Relaxed surfaces of NiV2O6 (Pbcn)

Miller indices refer to the conventional cell with roughly a = 13.2 Å, b = 5.4 Å, c = 4.8 Å. A slab's termination, or an adsorbate's site, needn't be the most stable one. Unless it was free, the lattice is the bulk crystal's, which may come from another functional.

A (010) slab with H added as an adsorbate (1 H, 16 Ni, 96 O and 32 V atoms, net moment 31 μB), relaxed in r2SCAN+U with the first 48 atoms held:
145
Lattice="9.5758 0 0 0 13.3807 0 0 0 24.4542" pbc="T T F"
O 1.752 1.886 5.298
O 6.538 1.888 5.295
O 0.638 11.492 5.295
O 5.424 11.493 5.297
O 4.299 3.391 6.099
O 9.087 3.391 6.098
O 2.736 5.584 6.099
O 7.523 5.584 6.096
O 4.442 7.795 6.098
O 9.229 7.795 6.094
O 2.878 9.988 6.098
O 7.666 9.988 6.098
Ni 1.194 6.69 6.518
Ni 5.983 6.689 6.518
V 0.927 2.389 6.553
V 5.715 2.389 6.552
V 1.462 10.991 6.551
V 6.25 10.991 6.552
V 8.296 4.586 7.149
V 8.457 8.792 7.148
V 3.509 4.586 7.151
V 3.667 8.793 7.15
Ni 3.589 -0.001 7.478
Ni 8.376 -0.001 7.48
O 0.375 1.019 7.46
O 5.165 1.018 7.458
O 1.979 3.436 7.533
O 6.768 3.434 7.531
O 0.409 9.944 7.532
O 5.198 9.944 7.532
O 2.012 12.362 7.457
O 6.801 12.36 7.459
O 0.226 5.417 7.624
O 5.017 5.416 7.625
O 2.161 7.963 7.623
O 6.951 7.963 7.623
O 2.666 5.42 8.79
O 7.453 5.418 8.79
O 4.51 7.961 8.79
O 9.297 7.961 8.789
O 2.833 1.147 8.905
O 7.62 1.146 8.907
O 4.373 3.381 8.937
O 9.162 3.381 8.937
O 2.803 10 8.936
O 7.591 10.001 8.938
O 4.344 12.233 8.906
O 9.132 12.233 8.908
Ni 5.982 0 9.057
Ni 1.192 13.378 9.056
V 1.213 4.525 9.215
V 6.002 4.525 9.219
V 1.174 8.862 9.218
V 5.962 8.857 9.219
V 3.637 2.184 9.979
V 8.422 2.185 9.98
V 3.547 11.2 9.985
V 8.319 11.19 9.989
Ni 3.589 6.691 10.07
Ni 8.373 6.695 10.073
O 1.949 3.31 10.267
O 6.736 3.312 10.266
O 0.458 5.583 10.278
O 5.25 5.585 10.283
O 1.928 7.797 10.277
O 6.715 7.797 10.283
O 0.441 10.074 10.272
O 5.229 10.065 10.261
O 0.281 1.292 10.382
O 5.068 1.288 10.385
O 2.112 12.096 10.38
O 6.891 12.1 10.381
O 2.679 1.289 11.574
O 7.46 1.296 11.57
O 4.513 12.074 11.572
O 9.292 12.117 11.574
O 4.346 3.314 11.69
O 9.128 3.321 11.686
O 2.857 5.585 11.664
O 7.638 5.588 11.672
O 4.331 7.799 11.652
O 9.099 7.795 11.655
O 2.839 10.064 11.673
O 7.624 10.099 11.707
Ni 1.193 6.691 11.863
Ni 5.984 6.696 11.875
V 1.25 2.191 11.963
V 6.025 2.188 11.975
V 1.135 11.215 11.963
V 5.974 11.189 11.978
V 3.607 4.53 12.733
V 8.393 4.526 12.732
V 3.585 8.871 12.704
V 8.384 8.813 12.781
Ni 8.367 0.024 12.882
Ni 3.601 13.376 12.893
O 0.432 1.161 13.039
O 1.979 3.39 13.01
O 6.765 3.385 13.018
O 0.426 10.016 13.018
O 5.201 9.995 13.022
O 1.96 12.246 13.038
O 5.231 1.148 13.057
O 2.125 7.945 13.139
O 6.727 12.256 13.058
O 0.268 5.434 13.16
O 5.058 5.427 13.166
O 6.884 7.988 13.166
O 2.618 5.431 14.327
O 7.399 5.431 14.333
O 4.537 7.964 14.325
O 9.227 8.057 14.316
Ni 1.193 0.015 14.449
O 4.367 3.446 14.425
O 9.155 3.454 14.421
O 2.847 9.99 14.366
Ni 5.989 0.008 14.5
O 2.766 1.033 14.485
O 7.566 1.028 14.493
O 7.509 10.034 14.469
O 9.19 12.359 14.461
O 4.397 12.383 14.557
V 1.36 8.775 14.723
V 1.104 4.62 14.795
V 5.9 4.597 14.806
V 6.007 8.822 14.802
V 3.302 2.407 15.398
V 8.111 2.401 15.4
Ni 8.353 6.737 15.414
V 3.8 11.011 15.412
V 8.534 11.083 15.406
Ni 3.588 6.691 15.45
O 1.888 3.414 15.848
O 0.33 5.629 15.836
O 6.797 7.831 15.845
O 6.69 3.394 15.854
O 5.129 5.589 15.866
O 2.079 7.826 15.863
O 5.176 9.985 15.893
O 0.457 10.123 15.986
H 1.161 10.6 16.485
O 2.791 11.448 16.598
O 7.659 11.733 16.56
O 4.111 1.905 16.664
O 8.937 1.899 16.656

A (010) slab (16 Ni, 96 O and 32 V atoms, net moment 32 μB), relaxed in r2SCAN+U with the first 48 atoms held:
144
Lattice="9.5758 0 0 0 13.3807 0 0 0 24.4542" pbc="T T F"
O 1.752 1.886 5.298
O 6.538 1.888 5.295
O 0.638 11.492 5.295
O 5.424 11.493 5.297
O 4.299 3.391 6.099
O 9.087 3.391 6.098
O 2.736 5.584 6.099
O 7.523 5.584 6.096
O 4.442 7.795 6.098
O 9.229 7.795 6.094
O 2.878 9.988 6.098
O 7.666 9.988 6.098
Ni 1.194 6.69 6.518
Ni 5.983 6.689 6.518
V 0.927 2.389 6.553
V 5.715 2.389 6.552
V 1.462 10.991 6.551
V 6.25 10.991 6.552
V 8.296 4.586 7.149
V 8.457 8.792 7.148
V 3.509 4.586 7.151
V 3.667 8.793 7.15
Ni 3.589 -0.001 7.478
Ni 8.376 -0.001 7.48
O 0.375 1.019 7.46
O 5.165 1.018 7.458
O 1.979 3.436 7.533
O 6.768 3.434 7.531
O 0.409 9.944 7.532
O 5.198 9.944 7.532
O 2.012 12.362 7.457
O 6.801 12.36 7.459
O 0.226 5.417 7.624
O 5.017 5.416 7.625
O 2.161 7.963 7.623
O 6.951 7.963 7.623
O 2.666 5.42 8.79
O 7.453 5.418 8.79
O 4.51 7.961 8.79
O 9.297 7.961 8.789
O 2.833 1.147 8.905
O 7.62 1.146 8.907
O 4.373 3.381 8.937
O 9.162 3.381 8.937
O 2.803 10 8.936
O 7.591 10.001 8.938
O 4.344 12.233 8.906
O 9.132 12.233 8.908
Ni 1.194 -0.001 9.055
Ni 5.982 0 9.056
V 1.214 4.524 9.219
V 6.001 4.524 9.219
V 1.174 8.857 9.219
V 5.962 8.858 9.219
V 3.638 2.182 9.981
V 8.426 2.183 9.982
V 3.538 11.197 9.982
V 8.326 11.198 9.983
Ni 3.588 6.69 10.078
Ni 8.376 6.69 10.076
O 1.95 3.312 10.265
O 6.737 3.31 10.267
O 0.461 5.585 10.283
O 5.249 5.584 10.284
O 1.927 7.797 10.282
O 6.715 7.797 10.282
O 0.439 10.069 10.266
O 5.227 10.07 10.266
O 0.283 1.287 10.38
O 5.07 1.287 10.379
O 2.106 12.093 10.38
O 6.894 12.095 10.381
O 2.676 1.288 11.57
O 7.465 1.286 11.572
O 4.5 12.094 11.572
O 9.289 12.093 11.572
O 4.343 3.312 11.686
O 9.131 3.311 11.686
O 2.855 5.585 11.67
O 7.643 5.584 11.669
O 4.322 7.797 11.671
O 9.109 7.797 11.67
O 2.833 10.069 11.686
O 7.621 10.07 11.687
Ni 1.194 6.691 11.876
Ni 5.983 6.691 11.876
V 1.244 2.184 11.969
V 6.034 2.183 11.969
V 1.145 11.198 11.971
V 5.932 11.198 11.97
V 3.61 4.524 12.733
V 8.396 4.523 12.733
V 3.569 8.857 12.735
V 8.356 8.857 12.734
Ni 3.588 0 12.894
Ni 8.376 -0.001 12.896
O 0.438 1.147 13.045
O 5.226 1.147 13.043
O 1.98 3.38 13.014
O 6.768 3.38 13.016
O 0.409 10.001 13.015
O 5.197 10.001 13.016
O 1.95 12.234 13.045
O 6.738 12.233 13.047
O 0.272 5.419 13.163
O 5.062 5.42 13.163
O 2.116 7.961 13.164
O 6.904 7.961 13.164
O 2.621 5.417 14.329
O 7.41 5.417 14.328
O 4.555 7.964 14.329
O 9.343 7.964 14.329
O 4.374 3.437 14.419
O 9.161 3.435 14.42
O 2.804 9.945 14.422
O 7.591 9.945 14.421
Ni 1.195 0.001 14.473
Ni 5.981 0.001 14.471
O 2.771 1.02 14.491
O 7.557 1.019 14.492
O 4.405 12.363 14.492
O 9.196 12.361 14.492
V 1.114 4.588 14.803
V 5.903 4.587 14.802
V 1.274 8.793 14.803
V 6.062 8.794 14.803
V 3.321 2.39 15.398
V 8.109 2.389 15.399
Ni 3.589 6.69 15.435
Ni 8.375 6.69 15.433
V 3.856 10.993 15.4
V 8.644 10.992 15.399
O 1.903 3.39 15.854
O 6.693 3.392 15.853
O 0.341 5.585 15.856
O 5.129 5.584 15.856
O 2.047 7.796 15.856
O 6.835 7.796 15.856
O 0.485 9.989 15.854
O 5.273 9.991 15.854
O 4.144 1.888 16.654
O 8.934 1.889 16.654
O 3.034 11.495 16.656
O 7.822 11.494 16.656
